Relaxed crystal structures

MgMnB4 (P6/mmm), relaxed in r2SCAN:
{"group": "P6/mmm", "cell": {"a": 3.029, "c": 6.625}, "sites": [["Mn", "1a", 0, 0, 0], ["Mg", "1b", 0, 0, 0.5], ["B", "4h", "1/3", "2/3", 0.2335]]}

MnIr2B2 (P-3m1), relaxed in r2SCAN:
{"group": "P-3m1", "cell": {"a": 2.929, "c": 7.889}, "sites": [["Mn", "1a", 0, 0, 0], ["Ir", "2d", "1/3", "2/3", 0.2797], ["B", "2d", "1/3", "2/3", 0.5554]]}

MnCo2B2 (P-3m1), relaxed in r2SCAN:
{"group": "P-3m1", "cell": {"a": 2.74, "c": 7.413}, "sites": [["Mn", "1a", 0, 0, 0], ["Co", "2d", "1/3", "2/3", 0.2771], ["B", "2d", "1/3", "2/3", 0.5552]]}

MnOs2B2 (P-3m1), relaxed in r2SCAN:
{"group": "P-3m1", "cell": {"a": 2.847, "c": 7.995}, "sites": [["Mn", "1a", 0, 0, 0], ["Os", "2d", "1/3", "2/3", 0.2757], ["B", "2d", "1/3", "2/3", 0.5497]]}

Re2MnB2 (P-3m1), relaxed in r2SCAN:
{"group": "P-3m1", "cell": {"a": 2.842, "c": 8.069}, "sites": [["Mn", "1a", 0, 0, 0], ["Re", "2d", "1/3", "2/3", 0.2717], ["B", "2d", "1/3", "2/3", 0.5445]]}

MnOsB2 (P-6m2), relaxed in r2SCAN:
{"group": "P-6m2", "cell": {"a": 2.823, "c": 11.499}, "sites": [["Mn", "1a", 0, 0, 0], ["Mn", "1f", "2/3", "1/3", 0.5], ["Os", "2h", "1/3", "2/3", 0.1932], ["B", "2i", "2/3", "1/3", 0.3182], ["B", "2h", "1/3", "2/3", 0.3819]]}
